Relaxed structures from a DFT study of S on O's site in In2O3 (Ia-3)

They can include metastable forms and reference structures, such as a clean host or a free molecule. Learned potentials proposed many of the starting structures, and made any amorphous part.

A periodic cell (In64O95S, charge +2), relaxed in HSE06:
160
Lattice="-10.1395 0 10.1395 -10.1395 0 -10.1395 0 -10.1395 -10.1395" pbc="T T T"
O -8.946 -9.013 -16.789
O -11.689 -8.945 -16.307
In -10.129 -7.588 -15.552
In -7.63 -9.826 -15.268
O -13.646 -8.942 -14.09
O -9.066 -8.612 -14.04
O -11.228 -6.63 -13.991
O -6.285 -9.059 -13.756
In -7.673 -7.666 -12.794
In -12.658 -7.608 -12.668
In -10.456 -5.071 -12.66
O -11.322 -9.024 -11.7
O -8.803 -6.204 -11.678
O -4.244 -8.34 -11.633
S -5.439 -7.203 -11.502
O -8.559 -8.949 -11.266
O -14.087 -8.571 -11.347
O -11.25 -3.49 -11.327
O -11.632 -6.252 -11.25
In -10.12 -7.626 -10.473
In -12.673 -9.798 -10.144
In -2.477 -9.841 -10.095
In -12.668 -4.718 -10.147
In -7.705 -5.333 -10.045
In -15.212 -7.603 -9.82
In -10.153 -2.522 -9.783
In -5.099 -7.588 -9.197
O -16.774 -8.955 -9.063
O -13.644 -6.256 -9.067
O -8.609 -3.826 -8.99
O -14.094 -3.48 -8.959
O -11.698 -1.212 -9.005
O -6.703 -8.962 -8.89
O -11.241 -8.582 -8.945
O -1.116 -8.581 -8.935
O -9.054 -6.614 -8.917
O -3.465 -6.251 -8.901
O -3.839 -9.094 -8.579
O -14.012 -9.023 -8.596
O -16.411 -6.185 -8.597
O -11.345 -3.951 -8.566
O -8.947 -1.103 -8.568
O -6.358 -6.082 -8.501
In -17.744 -7.607 -7.638
In -12.681 -7.604 -7.636
In -14.877 -5.063 -7.641
In -9.831 -5.043 -7.56
In -12.68 -2.54 -7.595
In -7.611 -2.512 -7.584
In -10.47 -0.012 -7.577
In -7.703 -7.61 -7.521
In -2.456 -7.588 -7.542
In -4.701 -4.998 -7.537
O -11.344 -6.198 -6.65
O -8.967 -9.054 -6.59
O -1.177 -6.159 -6.594
O -16.404 -3.951 -6.645
O -6.27 -3.939 -6.615
O -14.016 -1.106 -6.632
O -16.328 -8.577 -6.318
O -6.182 -8.562 -6.253
O -14.101 -6.626 -6.325
O -3.962 -6.645 -6.256
O -9.023 -3.498 -6.253
O -11.263 -1.563 -6.258
O -11.717 -8.942 -6.198
O -18.699 -6.274 -6.189
O -13.656 -3.865 -6.202
O -3.482 -3.86 -6.157
O -6.624 -1.194 -6.202
O -8.612 -6.255 -6.148
In -10.157 -7.629 -5.407
In -15.204 -2.526 -5.429
In -5.075 -2.531 -5.416
In -12.644 -5.383 -5.134
In -17.749 -4.73 -5.091
In -12.679 -0.34 -5.057
In -7.611 -9.812 -5.03
In -2.527 -5.402 -5.032
In -7.605 -4.723 -5.048
In -15.207 -7.607 -4.807
In -5.07 -7.605 -4.7
In -10.141 -2.532 -4.721
O -13.649 -8.955 -3.992
O -6.634 -6.266 -3.95
O -11.702 -3.865 -3.964
O -8.577 -1.2 -3.96
O -9.046 -8.587 -3.852
O -11.209 -6.603 -3.899
O -16.759 -6.251 -3.944
O -1.546 -3.868 -3.935
O -16.34 -3.466 -3.903
O -6.18 -3.494 -3.867
O -14.096 -1.571 -3.876
O -3.934 -1.592 -3.898
O -13.962 -6.166 -3.627
O -6.278 -9.037 -3.478
O -3.861 -6.174 -3.481
O -19.07 -3.98 -3.492
O -8.942 -3.953 -3.496
O -11.338 -1.109 -3.503
In -12.608 -7.588 -2.664
In -15.429 -4.948 -2.707
In -4.788 -0.073 -2.669
In -7.623 -7.602 -2.529
In -5.41 -5.058 -2.528
In -10.482 -5.049 -2.533
In -17.761 -2.564 -2.525
In -12.652 -2.512 -2.531
In -7.613 -2.541 -2.53
In -2.518 -2.517 -2.531
In -14.87 -0.012 -2.53
In -9.805 -0.027 -2.526
O -11.442 -9.02 -1.557
O -8.969 -6.187 -1.559
O -13.987 -3.923 -1.583
O -3.868 -3.9 -1.568
O -16.409 -1.188 -1.568
O -6.274 -1.105 -1.575
O -6.2 -6.633 -1.208
O -11.252 -3.512 -1.19
O -19.163 -1.587 -1.186
O -9.025 -1.568 -1.189
O -8.634 -8.959 -1.11
O -11.755 -6.281 -1.138
O -16.721 -4.065 -1.14
O -6.63 -3.869 -1.11
O -13.65 -1.19 -1.111
O -3.537 -1.057 -1.148
In -10.164 -7.587 -0.342
In -15.199 -2.552 -0.341
In -5.075 -2.514 -0.348
In -7.611 -5.408 -0.007
In -12.676 -4.738 0
In -17.752 -0.352 -0.006
In -7.613 -0.342 0.007
In -10.141 -2.54 0.345
O -8.578 -3.875 1.115
O -11.706 -1.201 1.11
O -9.044 -6.633 1.194
O -14.088 -3.519 1.19
O -16.332 -1.591 1.182
O -6.196 -1.558 1.19
O -11.339 -3.968 1.564
O -8.947 -1.114 1.568
In -9.791 -5.065 2.534
In -12.661 -2.534 2.529
In -7.62 -2.544 2.533
In -15.543 -0.004 2.502
In -10.491 -0.01 2.532
In -5.455 -0.062 2.589
O -14.016 -1.124 3.487
O -9.028 -3.509 3.883
O -11.249 -1.572 3.876
O -6.66 -1.209 3.977
In -12.666 -0.352 5.039
In -10.138 -2.538 5.417
O -8.585 -1.213 6.206
O -11.34 -1.101 6.64
In -9.814 -0.008 7.616

A periodic cell (In64O95S), relaxed in HSE06:
160
Lattice="-10.1395 0 10.1395 -10.1395 0 -10.1395 0 -10.1395 -10.1395" pbc="T T T"
O -8.935 -9.028 -16.79
O -11.68 -8.962 -16.306
In -10.145 -7.596 -15.574
In -7.608 -9.828 -15.242
O -13.636 -8.954 -14.094
O -9.094 -8.63 -14.06
O -11.251 -6.635 -14.016
O -6.295 -9.05 -13.702
In -7.747 -7.626 -12.828
In -4.738 -10.114 -12.653
In -12.671 -7.608 -12.673
In -10.497 -5.059 -12.677
O -11.343 -9.032 -11.706
O -8.976 -6.187 -11.731
S -6.004 -6.752 -11.397
O -8.602 -8.961 -11.275
O -14.097 -8.569 -11.338
O -3.869 -8.645 -11.262
O -11.713 -6.268 -11.252
O -11.256 -3.503 -11.332
In -10.139 -7.604 -10.486
In -12.675 -9.791 -10.139
In -2.48 -9.837 -10.145
In -7.624 -5.376 -10.113
In -12.676 -4.731 -10.142
In -15.21 -7.603 -9.803
In -10.136 -2.541 -9.797
In -4.936 -7.716 -9.54
O -6.625 -8.987 -8.957
O -16.771 -8.942 -9.036
O -13.646 -6.268 -9.031
O -8.573 -3.87 -9.015
O -11.688 -1.216 -9.014
O -11.249 -8.572 -8.942
O -1.092 -8.592 -8.937
O -9.018 -6.629 -8.945
O -3.438 -6.273 -8.945
O -14.087 -3.509 -8.942
O -14.011 -9.027 -8.581
O -16.408 -6.182 -8.582
O -11.326 -3.968 -8.573
O -8.934 -1.125 -8.573
O -3.803 -9.107 -8.462
O -6.246 -6.204 -8.476
In -15.547 -10.137 -7.613
In -17.742 -7.604 -7.617
In -12.678 -7.609 -7.61
In -7.608 -7.606 -7.578
In -2.477 -7.616 -7.558
In -14.868 -5.078 -7.61
In -9.796 -5.077 -7.593
In -4.713 -5.068 -7.569
In -12.664 -2.554 -7.601
In -7.594 -2.537 -7.602
In -10.467 -0.018 -7.599
O -16.404 -3.948 -6.655
O -8.951 -9.026 -6.627
O -11.332 -6.195 -6.639
O -1.187 -6.17 -6.622
O -6.259 -3.944 -6.62
O -14.007 -1.14 -6.625
O -16.324 -8.578 -6.292
O -14.097 -6.647 -6.286
O -9.02 -3.508 -6.268
O -11.252 -1.576 -6.261
O -11.714 -8.945 -6.178
O -6.179 -8.586 -6.243
O -3.935 -6.65 -6.239
O -18.73 -6.266 -6.209
O -8.584 -6.265 -6.169
O -13.641 -3.888 -6.187
O -3.499 -3.87 -6.174
O -6.629 -1.204 -6.196
In -10.145 -7.611 -5.403
In -15.199 -2.53 -5.438
In -5.067 -2.526 -5.402
In -7.604 -9.793 -5.059
In -12.654 -5.422 -5.088
In -2.539 -5.412 -5.053
In -17.772 -4.707 -5.109
In -7.599 -4.727 -5.066
In -12.671 -0.354 -5.064
In -15.227 -7.597 -4.745
In -5.065 -7.61 -4.715
In -10.133 -2.548 -4.727
O -16.797 -6.242 -4.052
O -6.631 -6.263 -3.954
O -11.697 -3.877 -3.959
O -1.577 -3.868 -3.951
O -8.576 -1.208 -3.956
O -13.664 -8.925 -3.934
O -9.016 -8.569 -3.874
O -11.253 -6.646 -3.864
O -6.178 -3.502 -3.868
O -16.356 -3.44 -3.921
O -14.092 -1.576 -3.873
O -3.964 -1.546 -3.867
O -13.993 -6.153 -3.562
O -6.261 -9.022 -3.496
O -3.874 -6.189 -3.492
O -8.938 -3.962 -3.502
O -19.094 -3.943 -3.517
O -11.332 -1.124 -3.506
In -15.478 -4.904 -2.695
In -9.795 -10.129 -2.54
In -12.693 -7.597 -2.515
In -7.601 -7.602 -2.533
In -10.485 -5.072 -2.537
In -5.412 -5.071 -2.532
In -17.771 -2.514 -2.528
In -12.653 -2.52 -2.529
In -7.598 -2.536 -2.533
In -2.544 -2.531 -2.533
In -14.863 0 -2.533
In -9.812 -0.034 -2.518
O -11.307 -9.014 -1.572
O -8.95 -6.184 -1.567
O -3.875 -3.964 -1.566
O -13.993 -3.91 -1.58
O -16.409 -1.096 -1.569
O -6.263 -1.104 -1.559
O -6.188 -6.631 -1.196
O -11.249 -3.507 -1.191
O -19.18 -1.552 -1.189
O -9.018 -1.581 -1.191
O -8.563 -8.94 -1.116
O -11.72 -6.26 -1.11
O -6.634 -3.872 -1.113
O -16.788 -3.825 -1.135
O -13.643 -1.185 -1.111
O -3.499 -1.223 -1.106
In -10.136 -7.606 -0.347
In -15.214 -2.524 -0.345
In -5.066 -2.54 -0.341
In -7.607 -5.411 -0.006
In -12.681 -4.729 0.005
In -17.742 -0.338 -0.002
In -7.601 -0.331 -0.003
In -10.143 -2.533 0.345
O -8.581 -3.876 1.108
O -11.709 -1.193 1.116
O -9.029 -6.634 1.186
O -14.099 -3.518 1.189
O -16.319 -1.563 1.195
O -6.186 -1.582 1.195
O -11.341 -3.95 1.566
O -8.947 -1.108 1.561
In -9.802 -5.068 2.518
In -12.679 -2.531 2.535
In -7.612 -2.536 2.52
In -10.486 0 2.538
In -5.428 -0.046 2.576
O -14.015 -1.112 3.506
O -9.039 -3.493 3.86
O -11.263 -1.561 3.877
O -6.651 -1.206 3.964
In -12.686 -0.332 5.081
In -10.151 -2.526 5.411
O -8.585 -1.186 6.184
O -11.342 -1.108 6.637

A periodic cell (In64O95S, charge +2), relaxed in DD-r2SCAN (23.2% exact exchange):
160
Lattice="-10.079 0 10.079 -10.079 0 -10.079 0 -10.079 -10.079" pbc="T T T"
O -8.891 -8.962 -16.694
O -11.618 -8.891 -16.208
In -10.067 -7.543 -15.462
In -7.584 -9.767 -15.18
O -13.563 -8.888 -14.011
O -9.014 -8.563 -13.959
O -11.156 -6.593 -13.907
O -6.249 -9.006 -13.673
In -7.628 -7.618 -12.723
In -12.581 -7.563 -12.594
In -10.39 -5.042 -12.585
O -11.255 -8.974 -11.632
O -8.748 -6.164 -11.613
O -4.212 -8.297 -11.542
S -5.404 -7.156 -11.433
O -14.005 -8.521 -11.284
O -11.178 -3.471 -11.264
O -8.506 -8.893 -11.201
O -11.563 -6.219 -11.181
In -10.058 -7.582 -10.412
In -12.596 -9.741 -10.085
In -12.591 -4.692 -10.09
In -2.466 -9.779 -10.039
In -7.652 -5.304 -9.989
In -15.12 -7.558 -9.764
In -10.091 -2.507 -9.727
In -5.064 -7.546 -9.138
O -16.673 -8.9 -9.014
O -13.561 -6.222 -9.017
O -11.63 -1.206 -8.958
O -11.169 -8.532 -8.891
O -1.107 -8.53 -8.883
O -9 -6.576 -8.866
O -3.44 -6.217 -8.854
O -8.554 -3.802 -8.943
O -14.01 -3.46 -8.906
O -6.662 -8.908 -8.843
O -13.925 -8.973 -8.546
O -3.811 -9.045 -8.523
O -16.314 -6.146 -8.547
O -11.277 -3.931 -8.518
O -8.89 -1.094 -8.52
O -6.319 -6.045 -8.45
In -17.637 -7.562 -7.595
In -12.604 -7.56 -7.593
In -14.787 -5.033 -7.598
In -12.602 -2.525 -7.553
In -7.656 -7.566 -7.479
In -2.439 -7.544 -7.499
In -9.77 -5.014 -7.519
In -4.673 -4.969 -7.494
In -7.564 -2.498 -7.541
In -10.407 -0.012 -7.537
O -8.91 -9.004 -6.553
O -11.275 -6.161 -6.616
O -1.171 -6.12 -6.556
O -16.306 -3.93 -6.609
O -6.234 -3.918 -6.577
O -13.927 -1.099 -6.594
O -16.227 -8.526 -6.284
O -14.017 -6.588 -6.29
O -11.649 -8.888 -6.158
O -6.141 -8.511 -6.222
O -3.941 -6.607 -6.225
O -18.585 -6.239 -6.152
O -13.572 -3.842 -6.165
O -8.97 -3.477 -6.22
O -11.191 -1.555 -6.226
O -6.583 -1.189 -6.165
O -8.558 -6.22 -6.111
O -3.46 -3.836 -6.12
In -10.095 -7.584 -5.377
In -15.111 -2.511 -5.399
In -5.043 -2.516 -5.385
In -12.564 -5.351 -5.107
In -17.642 -4.701 -5.064
In -7.565 -9.754 -5.002
In -2.511 -5.37 -5.004
In -7.559 -4.696 -5.021
In -12.601 -0.338 -5.029
In -15.115 -7.561 -4.78
In -5.039 -7.56 -4.675
In -10.078 -2.517 -4.696
O -13.568 -8.9 -3.966
O -11.138 -6.564 -3.877
O -16.657 -6.213 -3.925
O -6.593 -6.231 -3.932
O -11.632 -3.84 -3.945
O -1.536 -3.844 -3.915
O -16.242 -3.441 -3.883
O -14.013 -1.564 -3.852
O -3.911 -1.583 -3.875
O -8.522 -1.196 -3.941
O -8.994 -8.535 -3.829
O -6.139 -3.474 -3.843
O -13.874 -6.129 -3.606
O -6.241 -8.986 -3.46
O -3.834 -6.137 -3.463
O -18.954 -3.96 -3.474
O -8.885 -3.932 -3.477
O -11.269 -1.1 -3.484
In -15.333 -4.915 -2.699
In -4.759 -0.071 -2.652
In -12.531 -7.544 -2.648
In -7.577 -7.557 -2.516
In -10.418 -5.02 -2.521
In -5.375 -5.029 -2.515
In -17.654 -2.55 -2.512
In -12.574 -2.497 -2.516
In -7.566 -2.526 -2.516
In -2.502 -2.503 -2.518
In -14.781 -0.013 -2.516
In -9.745 -0.027 -2.513
O -11.372 -8.971 -1.552
O -8.912 -6.148 -1.552
O -13.898 -3.903 -1.576
O -3.841 -3.882 -1.561
O -16.311 -1.179 -1.561
O -6.239 -1.094 -1.566
O -6.158 -6.594 -1.205
O -11.181 -3.492 -1.186
O -19.05 -1.579 -1.184
O -8.972 -1.56 -1.185
O -8.58 -8.903 -1.102
O -11.685 -6.248 -1.131
O -16.618 -4.039 -1.138
O -6.589 -3.843 -1.102
O -13.567 -1.186 -1.103
O -3.515 -1.057 -1.141
In -10.102 -7.543 -0.342
In -15.107 -2.538 -0.342
In -5.043 -2.499 -0.348
In -7.565 -5.376 -0.009
In -12.6 -4.711 -0.002
In -17.644 -0.35 -0.01
In -7.566 -0.339 0.005
In -10.08 -2.526 0.341
O -8.525 -3.85 1.103
O -11.635 -1.197 1.099
O -8.993 -6.594 1.187
O -14.007 -3.499 1.183
O -16.231 -1.583 1.174
O -6.154 -1.55 1.183
O -11.273 -3.948 1.553
O -8.89 -1.105 1.557
In -9.732 -5.035 2.517
In -12.585 -2.52 2.513
In -7.573 -2.528 2.515
In -15.449 -0.005 2.485
In -10.427 -0.012 2.516
In -5.419 -0.063 2.572
O -13.93 -1.115 3.464
O -11.179 -1.564 3.849
O -8.976 -3.488 3.854
O -6.619 -1.204 3.954
In -12.591 -0.351 5.009
In -10.077 -2.523 5.382
O -8.533 -1.208 6.165
O -11.274 -1.092 6.598
In -9.755 -0.009 7.57

A periodic cell (In64O95S), relaxed in DD-r2SCAN (23.2% exact exchange):
160
Lattice="-10.079 0 10.079 -10.079 0 -10.079 0 -10.079 -10.079" pbc="T T T"
O -8.881 -8.974 -16.691
O -11.611 -8.906 -16.205
In -10.085 -7.549 -15.48
In -7.565 -9.769 -15.152
O -13.556 -8.897 -14.013
O -9.045 -8.578 -13.976
O -11.181 -6.593 -13.93
O -6.262 -8.997 -13.619
In -7.703 -7.576 -12.754
In -14.777 -10.078 -12.598
In -4.713 -10.051 -12.575
In -12.596 -7.562 -12.598
In -10.436 -5.026 -12.601
O -8.921 -6.144 -11.66
O -11.278 -8.979 -11.637
O -14.017 -8.516 -11.273
S -5.959 -6.714 -11.333
O -11.188 -3.479 -11.266
O -8.55 -8.902 -11.207
O -3.846 -8.595 -11.191
O -11.644 -6.232 -11.183
In -10.079 -7.557 -10.423
In -2.465 -9.78 -10.082
In -12.601 -9.731 -10.079
In -7.576 -5.343 -10.054
In -12.602 -4.702 -10.081
In -15.121 -7.556 -9.745
In -10.076 -2.526 -9.738
In -4.906 -7.671 -9.48
O -16.673 -8.885 -8.984
O -13.565 -6.232 -8.98
O -8.522 -3.844 -8.964
O -11.618 -1.211 -8.961
O -6.586 -8.931 -8.905
O -11.18 -8.519 -8.887
O -1.082 -8.539 -8.881
O -8.966 -6.59 -8.89
O -3.417 -6.236 -8.893
O -14.007 -3.486 -8.886
O -13.927 -8.975 -8.529
O -16.314 -6.14 -8.531
O -11.262 -3.947 -8.522
O -8.879 -1.115 -8.521
O -3.776 -9.056 -8.408
O -6.213 -6.162 -8.426
In -15.456 -10.075 -7.568
In -10.425 -10.078 -7.556
In -17.637 -7.556 -7.571
In -12.603 -7.562 -7.565
In -14.781 -5.046 -7.564
In -12.59 -2.539 -7.555
In -7.549 -2.521 -7.557
In -10.404 -0.017 -7.552
In -7.564 -7.56 -7.533
In -2.462 -7.569 -7.512
In -9.738 -5.046 -7.549
In -4.687 -5.036 -7.524
O -8.897 -8.974 -6.587
O -11.267 -6.155 -6.6
O -1.184 -6.128 -6.582
O -16.311 -3.926 -6.616
O -6.224 -3.921 -6.581
O -13.922 -1.131 -6.585
O -16.225 -8.524 -6.255
O -14.016 -6.606 -6.25
O -6.14 -8.534 -6.209
O -3.915 -6.609 -6.204
O -18.62 -6.227 -6.17
O -8.97 -3.486 -6.233
O -11.183 -1.566 -6.225
O -6.592 -1.197 -6.157
O -11.647 -8.888 -6.138
O -8.534 -6.229 -6.129
O -13.562 -3.862 -6.146
O -3.48 -3.843 -6.134
In -10.086 -7.565 -5.369
In -15.11 -2.513 -5.406
In -5.038 -2.509 -5.369
In -12.579 -5.388 -5.058
In -17.67 -4.675 -5.08
In -7.56 -9.734 -5.029
In -2.525 -5.377 -5.023
In -7.555 -4.699 -5.036
In -12.597 -0.35 -5.034
In -15.137 -7.551 -4.716
In -5.036 -7.563 -4.688
In -10.073 -2.532 -4.699
O -16.698 -6.203 -4.033
O -13.584 -8.867 -3.911
O -6.593 -6.227 -3.934
O -11.629 -3.851 -3.938
O -1.57 -3.84 -3.93
O -16.263 -3.413 -3.898
O -8.525 -1.203 -3.935
O -8.966 -8.515 -3.848
O -11.185 -6.605 -3.838
O -6.14 -3.48 -3.843
O -14.013 -1.567 -3.847
O -3.946 -1.534 -3.84
O -6.227 -8.97 -3.476
O -13.909 -6.111 -3.541
O -3.849 -6.148 -3.471
O -18.981 -3.921 -3.496
O -8.884 -3.94 -3.48
O -11.268 -1.113 -3.485
In -15.388 -4.87 -2.683
In -9.739 -10.066 -2.525
In -7.557 -7.555 -2.518
In -12.621 -7.549 -2.498
In -10.424 -5.041 -2.521
In -5.38 -5.04 -2.517
In -17.668 -2.496 -2.514
In -12.579 -2.503 -2.513
In -7.554 -2.52 -2.518
In -2.531 -2.514 -2.518
In -9.754 -0.032 -2.504
O -11.243 -8.961 -1.562
O -8.895 -6.142 -1.558
O -13.91 -3.888 -1.571
O -3.851 -3.942 -1.557
O -16.316 -1.085 -1.56
O -6.23 -1.094 -1.549
O -6.149 -6.59 -1.191
O -11.181 -3.485 -1.186
O -8.968 -1.569 -1.186
O -19.071 -1.541 -1.184
O -8.513 -8.883 -1.106
O -11.651 -6.223 -1.099
O -16.691 -3.799 -1.126
O -6.596 -3.846 -1.103
O -13.563 -1.178 -1.102
O -3.479 -1.217 -1.094
In -10.077 -7.559 -0.344
In -15.125 -2.507 -0.343
In -5.037 -2.524 -0.338
In -7.564 -5.376 -0.006
In -12.609 -4.699 0.004
In -17.638 -0.334 -0.001
In -7.557 -0.326 -0.003
In -10.084 -2.516 0.343
O -8.531 -3.848 1.098
O -11.641 -1.186 1.107
O -8.979 -6.592 1.182
O -14.021 -3.495 1.185
O -16.221 -1.552 1.189
O -6.148 -1.571 1.19
O -11.278 -3.926 1.557
O -8.894 -1.096 1.551
In -9.747 -5.035 2.503
In -12.606 -2.514 2.519
In -7.57 -2.518 2.505
In -5.395 -0.045 2.561
O -13.931 -1.1 3.486
O -8.992 -3.469 3.834
O -11.196 -1.549 3.852
O -6.614 -1.199 3.942
In -12.613 -0.326 5.052
In -10.094 -2.509 5.378
O -8.538 -1.179 6.144
O -11.279 -1.096 6.598

A periodic cell (In64O95S, charge +2), relaxed in r2SCAN:
160
Lattice="-10.1569 0 10.1569 -10.1569 0 -10.1569 0 -10.1569 -10.1569" pbc="T T T"
O -8.961 -9.029 -16.825
O -11.707 -8.962 -16.334
In -10.145 -7.6 -15.582
In -7.643 -9.842 -15.298
O -13.666 -8.958 -14.117
O -9.082 -8.629 -14.069
O -11.244 -6.644 -14.016
O -6.297 -9.073 -13.78
In -7.686 -7.677 -12.82
In -12.678 -7.622 -12.691
In -10.472 -5.08 -12.683
O -11.34 -9.042 -11.724
O -8.822 -6.214 -11.705
O -4.243 -8.363 -11.622
S -5.452 -7.203 -11.524
O -14.111 -8.586 -11.369
O -11.266 -3.496 -11.35
O -8.569 -8.964 -11.29
O -11.654 -6.266 -11.269
In -10.135 -7.641 -10.494
In -12.693 -9.816 -10.164
In -12.688 -4.728 -10.168
In -2.484 -9.852 -10.116
In -7.709 -5.35 -10.068
In -15.237 -7.617 -9.839
In -10.169 -2.528 -9.801
In -5.101 -7.607 -9.216
O -16.803 -8.97 -9.082
O -13.666 -6.269 -9.086
O -11.257 -8.596 -8.962
O -1.116 -8.594 -8.952
O -8.618 -3.835 -9.011
O -14.116 -3.485 -8.976
O -11.72 -1.214 -9.025
O -6.713 -8.979 -8.912
O -9.066 -6.63 -8.936
O -3.466 -6.265 -8.922
O -3.839 -9.117 -8.582
O -14.035 -9.041 -8.611
O -16.439 -6.195 -8.613
O -11.362 -3.961 -8.582
O -8.96 -1.105 -8.585
O -6.366 -6.093 -8.512
In -17.774 -7.621 -7.655
In -12.701 -7.619 -7.652
In -14.901 -5.072 -7.657
In -2.46 -7.604 -7.556
In -9.843 -5.053 -7.578
In -4.709 -5.01 -7.551
In -12.7 -2.545 -7.611
In -7.622 -2.519 -7.6
In -10.488 -0.013 -7.594
In -7.711 -7.624 -7.537
O -11.36 -6.212 -6.669
O -16.431 -3.959 -6.661
O -8.98 -9.072 -6.605
O -1.179 -6.168 -6.608
O -6.28 -3.947 -6.629
O -14.036 -1.11 -6.645
O -16.355 -8.591 -6.332
O -6.19 -8.577 -6.266
O -3.969 -6.659 -6.269
O -14.123 -6.64 -6.339
O -9.037 -3.503 -6.267
O -11.279 -1.569 -6.272
O -11.74 -8.958 -6.209
O -18.728 -6.286 -6.203
O -8.623 -6.267 -6.159
O -13.676 -3.874 -6.214
O -3.485 -3.866 -6.168
O -6.635 -1.197 -6.214
In -10.173 -7.643 -5.419
In -15.228 -2.531 -5.441
In -5.082 -2.535 -5.426
In -12.661 -5.394 -5.147
In -17.779 -4.737 -5.104
In -7.616 -4.731 -5.06
In -12.699 -0.342 -5.068
In -7.623 -9.83 -5.04
In -2.531 -5.412 -5.042
In -15.233 -7.619 -4.818
In -5.078 -7.619 -4.709
In -10.156 -2.537 -4.732
O -13.673 -8.969 -3.995
O -16.788 -6.259 -3.957
O -6.646 -6.278 -3.96
O -11.724 -3.872 -3.974
O -8.587 -1.204 -3.97
O -9.061 -8.6 -3.86
O -11.226 -6.616 -3.908
O -1.55 -3.874 -3.943
O -16.371 -3.466 -3.914
O -6.188 -3.499 -3.874
O -14.12 -1.578 -3.882
O -3.94 -1.595 -3.905
O -13.983 -6.177 -3.635
O -6.288 -9.054 -3.484
O -3.866 -6.186 -3.487
O -19.103 -3.989 -3.502
O -8.955 -3.962 -3.503
O -11.355 -1.111 -3.51
In -12.632 -7.601 -2.667
In -15.453 -4.953 -2.721
In -4.796 -0.068 -2.671
In -7.636 -7.615 -2.535
In -10.5 -5.059 -2.541
In -5.418 -5.067 -2.534
In -17.792 -2.571 -2.53
In -12.672 -2.516 -2.536
In -7.624 -2.546 -2.536
In -2.521 -2.52 -2.536
In -14.895 -0.014 -2.535
In -9.819 -0.028 -2.533
O -11.458 -9.037 -1.565
O -8.983 -6.197 -1.565
O -14.008 -3.932 -1.589
O -3.872 -3.909 -1.575
O -16.437 -1.19 -1.575
O -6.285 -1.104 -1.58
O -6.208 -6.646 -1.213
O -11.269 -3.518 -1.194
O -19.197 -1.592 -1.191
O -9.04 -1.574 -1.193
O -3.541 -1.062 -1.151
O -8.645 -8.973 -1.112
O -11.777 -6.293 -1.143
O -16.748 -4.07 -1.148
O -6.64 -3.874 -1.112
O -13.671 -1.195 -1.113
In -5.081 -2.518 -0.35
In -10.181 -7.6 -0.346
In -15.225 -2.558 -0.344
In -7.623 -5.418 -0.01
In -12.697 -4.747 -0.002
In -17.781 -0.354 -0.01
In -7.624 -0.343 0.005
In -10.158 -2.545 0.344
O -8.59 -3.881 1.113
O -11.727 -1.205 1.108
O -9.06 -6.646 1.193
O -14.114 -3.526 1.191
O -16.358 -1.596 1.182
O -6.203 -1.563 1.191
O -11.359 -3.977 1.565
O -8.96 -1.114 1.57
In -9.807 -5.074 2.535
In -12.683 -2.54 2.532
In -7.632 -2.548 2.534
In -15.569 -0.005 2.504
In -10.508 -0.012 2.535
In -5.461 -0.063 2.593
O -14.039 -1.125 3.49
O -9.044 -3.513 3.885
O -11.267 -1.577 3.88
O -6.672 -1.214 3.984
In -12.688 -0.353 5.048
In -10.156 -2.542 5.424
O -8.598 -1.216 6.215
O -11.359 -1.101 6.649
In -9.83 -0.009 7.628
